Relaxed structures: P21/m ZrTe3(001) on Fm-3m Au(110)

1 cell of ZrTe3(001) on 2 of Au(110), with [010] along [001]; the film is strained by +3.5% and −1.7% in the plane and −0.8% along its normal. The learned potential PET-MAD placed the film on the substrate, for up to three pairs of terminations. DFT then relaxed up to 6 Å on each side of the interface, with the rest of the substrate held and the rest of the film rigid, and the same atoms of each slab alone.

The interface (16 Au, 12 Te and 4 Zr atoms), relaxed in r2SCAN+rVV10:
32
Lattice="0 4.1116 0 -5.8147 0 0 0 0 43.2" pbc="T T F"
Au -4.355 2.052 6.924
Au -1.448 2.052 6.924
Au -5.81 4.108 8.182
Au -2.903 4.108 8.182
Au -4.357 2.054 9.766
Au -1.45 2.054 9.766
Au -5.813 0.001 11.181
Au -2.906 0.001 11.181
Au -4.362 2.057 12.649
Au -1.455 2.057 12.637
Au -2.913 0.001 14.094
Au -0.003 0.001 14.094
Au -4.367 2.057 15.591
Au -1.46 2.057 15.569
Au -2.911 0.001 16.894
Au -0.01 0.001 16.893
Te -2.91 0.006 19.605
Te -0.014 0.005 19.604
Zr -1.46 2.061 21.233
Te -4.372 2.061 22.405
Te -1.46 0.006 23.382
Zr -4.369 0.005 24.559
Te -2.963 2.059 26.19
Te -5.734 2.065 26.261
Te -1.458 0.021 29.545
Te -4.215 4.098 29.641
Zr -2.812 2.051 31.264
Te -5.724 2.064 32.423
Te -2.806 4.109 33.43
Zr -5.721 0.006 34.602
Te -4.315 2.055 36.225
Te -1.285 2.067 36.264

The strained slab of P21/m ZrTe3(001) alone (12 Te and 4 Zr atoms), relaxed in r2SCAN+rVV10:
16
Lattice="0 4.1116 0 -5.8147 0 0 0 0 30.24" pbc="T T F"
Te -0.103 0.005 6.697
Te -2.871 0.008 6.792
Zr -1.462 2.063 8.446
Te -4.374 2.063 9.611
Te -1.457 0.007 10.604
Zr -4.369 0.007 11.776
Te -2.963 2.06 13.407
Te -5.734 2.067 13.478
Te -1.458 0.022 16.762
Te -4.215 4.099 16.859
Zr -2.812 2.053 18.482
Te -5.724 2.065 19.64
Te -2.806 4.111 20.647
Zr -5.721 0.007 21.82
Te -4.315 2.057 23.443
Te -1.285 2.069 23.482
